Relaxed structures from a DFT study of these cases:
- perovskite CaTiO3 with 3 Y for Ca and 3 Al for Ti in 8 formula units; one quasi-random cell, stress-free
- perovskite YAlO3; stress-free

They can include metastable forms, forms that only their symmetry keeps from distorting, and reference structures, such as a clean host or a free molecule. Many lattices were held, and may come from another functional. Learned potentials proposed many of the starting structures, and made any amorphous part.

A crystal, started in the perovskite structure (3 Al, 5 Ca, 24 O, 5 Ti and 3 Y atoms), loosely relaxed in PBEsol with the lattice free:
40
Lattice="7.5304 -0.0005 -0.0957 -0.0005 7.4992 0.0045 -0.0958 0.0044 7.5603" pbc="T T T"
O 5.934 1.597 -0.07
O 5.97 5.922 -0.069
O 1.611 2.193 -0.013
Ca 3.572 3.719 0.02
Ca 7.357 3.731 0.01
O 1.586 5.277 0
O 5.364 3.755 1.474
O 3.757 1.455 1.593
O 3.752 6.063 1.572
O 1.398 7.494 1.661
Ti 1.849 1.882 1.847
Ti 5.636 1.874 1.767
Ti 5.629 5.639 1.763
Ti 1.84 5.634 1.872
O 2.374 3.754 2.149
O 5.892 0.006 2.262
O -0.014 2.283 2.263
O -0.006 5.218 2.286
Y 3.917 0.023 3.557
O 5.262 2.197 3.728
O 5.232 5.305 3.731
Ca 0.171 0.051 3.756
O 2.202 1.537 3.768
O 2.231 5.969 3.761
Y 7.19 3.734 3.955
Y 3.611 3.723 4.073
O 1.61 3.734 5.205
O 7.432 5.818 5.237
O 7.449 1.697 5.263
O 5.249 7.501 5.36
Al 5.558 1.869 5.617
Al 5.558 5.644 5.618
Al 1.798 1.881 5.652
Ti 1.798 5.667 5.683
O 5.833 3.761 5.778
O 3.67 2.169 5.887
O 3.689 5.339 5.922
O 1.95 0.02 5.98
Ca 3.862 0.044 7.288
Ca -0.004 0.059 7.281

A crystal, started in the perovskite structure (3 Al, 5 Ca, 24 O, 5 Ti and 3 Y atoms), loosely relaxed in PBEsol with the lattice free:
40
Lattice="7.5038 0.0026 -0.0033 0.0026 7.5382 -0.0886 -0.0033 -0.0886 7.5481" pbc="T T T"
Ca 3.787 7.381 -0.038
Ca 3.769 3.59 0.081
O 1.466 -0.012 1.548
O 3.746 1.615 1.516
O 6.015 -0.002 1.578
O 0.001 5.141 1.614
Ti 1.858 1.866 1.807
Ti 5.631 1.864 1.812
Ti 1.869 5.67 1.813
Ti 5.625 5.659 1.775
O 3.744 6.154 2.09
O 2.256 3.769 2.22
O 5.242 3.765 2.203
O 7.497 2.209 2.297
Ca 7.476 0.156 3.639
Y 7.458 3.995 3.671
O 1.511 5.919 3.685
O 5.975 5.894 3.696
O 2.23 1.504 3.75
O 5.274 1.542 3.752
Y 3.758 3.449 3.954
Y 3.786 7.42 4.003
O 3.764 5.397 5.141
O 1.643 3.69 5.203
O 5.846 3.715 5.239
O 7.5 1.579 5.417
Al 1.847 1.823 5.63
Al 5.64 1.815 5.632
Ti 1.847 5.602 5.634
Al 5.615 5.593 5.589
O 3.741 2.12 5.805
O 5.334 7.462 5.797
O 2.158 -0.057 5.914
O 7.485 5.722 5.912
Ca 7.453 3.755 7.224
Ca 7.455 0.138 7.282
O 1.595 2.128 7.512
O 5.882 2.1 7.511
O 2.221 5.255 7.476
O 5.302 5.289 7.465

A crystal, started in the perovskite structure (3 Al, 5 Ca, 24 O, 5 Ti and 3 Y atoms), relaxed in PBEsol with the lattice free:
40
Lattice="7.5014 0.0001 -0.002 0.0001 7.5312 0.0933 -0.002 0.0933 7.5561" pbc="T T T"
Ca 3.773 0.201 0.048
O 1.562 5.289 0.086
O 5.937 5.346 0.074
Ca 3.764 3.897 0.21
O 3.746 5.912 1.573
O 1.464 7.524 1.665
O 6.029 7.536 1.7
O -0.001 2.372 1.762
Ti 1.885 1.894 1.885
Ti 5.621 1.884 1.88
Ti 1.873 5.692 1.949
Ti 5.651 5.668 1.918
O 3.753 1.387 2.149
O 2.276 3.767 2.319
O 5.234 3.769 2.296
O 0.005 5.323 2.472
Ca 7.472 7.445 3.732
O 1.588 1.608 3.803
O 5.904 1.64 3.804
Y 7.487 3.478 3.811
O 2.282 6.037 3.846
O 5.232 6.008 3.865
Y 3.787 0.212 4.103
Y 3.786 4.059 4.069
O 3.751 2.164 5.317
O 1.659 3.826 5.304
O 5.855 3.847 5.337
O 7.487 5.996 5.515
Al 1.871 1.961 5.701
Al 5.632 1.956 5.703
Ti 1.843 5.742 5.777
Al 5.631 5.733 5.751
O 2.17 0.093 5.937
O 5.333 0.079 5.917
O 0.005 1.835 5.944
O 3.769 5.396 5.962
Ca 7.464 3.698 7.341
Ca 7.442 7.51 7.401
O 2.155 2.27 7.575
O 5.354 2.256 7.576

A crystal, started in the perovskite structure (3 Al, 5 Ca, 24 O, 5 Ti and 3 Y atoms), relaxed in r2SCAN+rVV10 with the lattice free:
40
Lattice="7.509 0.0008 -0.0019 0.0008 7.5325 0.0793 -0.0019 0.0793 7.5576" pbc="T T T"
Ca 3.78 0.195 0.032
O 1.567 5.294 0.075
O 5.937 5.356 0.059
Ca 3.77 3.888 0.183
O 3.751 5.92 1.566
O 1.469 7.526 1.655
O 6.033 7.538 1.695
O -0.001 2.367 1.768
Ti 1.885 1.888 1.879
Ti 5.629 1.882 1.875
Ti 1.875 5.689 1.939
Ti 5.654 5.669 1.906
O 3.757 1.396 2.137
O 2.277 3.767 2.306
O 5.241 3.769 2.277
O 0.006 5.324 2.449
Ca 7.479 7.452 3.742
O 1.608 1.609 3.805
O 5.892 1.647 3.806
Y 7.494 3.495 3.822
O 2.275 6.027 3.836
O 5.249 5.991 3.857
Y 3.793 0.199 4.091
Y 3.793 4.028 4.063
O 3.755 2.14 5.344
O 1.676 3.81 5.312
O 5.846 3.835 5.35
O 7.491 5.957 5.498
Al 1.87 1.948 5.701
Al 5.641 1.942 5.703
Al 5.637 5.723 5.743
Ti 1.846 5.732 5.77
O 2.148 0.083 5.936
O 5.362 0.066 5.907
O 0.005 1.828 5.92
O 3.776 5.407 5.951
Ca 7.47 3.691 7.343
Ca 7.451 7.508 7.39
O 5.376 2.233 7.568
O 2.142 2.252 7.568

A crystal, started in the perovskite structure (3 Al, 5 Ca, 24 O, 5 Ti and 3 Y atoms), relaxed in LDA with the lattice free:
40
Lattice="7.432 0.0005 -0.0018 0.0005 7.4618 0.0969 -0.0018 0.0969 7.4893" pbc="T T T"
Ca 3.739 0.208 0.049
O 1.539 5.234 0.091
O 5.889 5.292 0.075
Ca 3.73 3.867 0.22
O 3.712 5.866 1.558
O 1.441 7.46 1.648
O -0.001 2.362 1.744
O 5.983 7.471 1.684
Ti 1.865 1.871 1.865
Ti 5.571 1.867 1.862
Ti 1.852 5.635 1.935
Ti 5.599 5.618 1.905
O 3.718 1.371 2.126
O 2.258 3.736 2.303
O 5.181 3.738 2.278
O 0.006 5.279 2.461
Ca 7.405 7.373 3.696
O 1.575 1.589 3.772
O 5.849 1.622 3.773
Y 7.42 3.446 3.78
O 2.261 5.987 3.817
O 5.185 5.957 3.834
Y 3.751 4.026 4.038
Y 3.751 0.216 4.067
O 3.717 2.146 5.275
O 1.647 3.793 5.259
O 5.801 3.814 5.293
O 7.416 5.943 5.464
Al 1.855 1.945 5.654
Al 5.58 1.94 5.656
Ti 1.828 5.692 5.73
Al 5.58 5.683 5.706
O 2.148 0.096 5.894
O 5.286 0.081 5.873
O 0.005 1.819 5.893
O 3.736 5.352 5.919
Ca 7.395 3.664 7.27
Ca 7.375 7.434 7.333
O 5.301 2.247 7.507
O 2.14 2.262 7.506
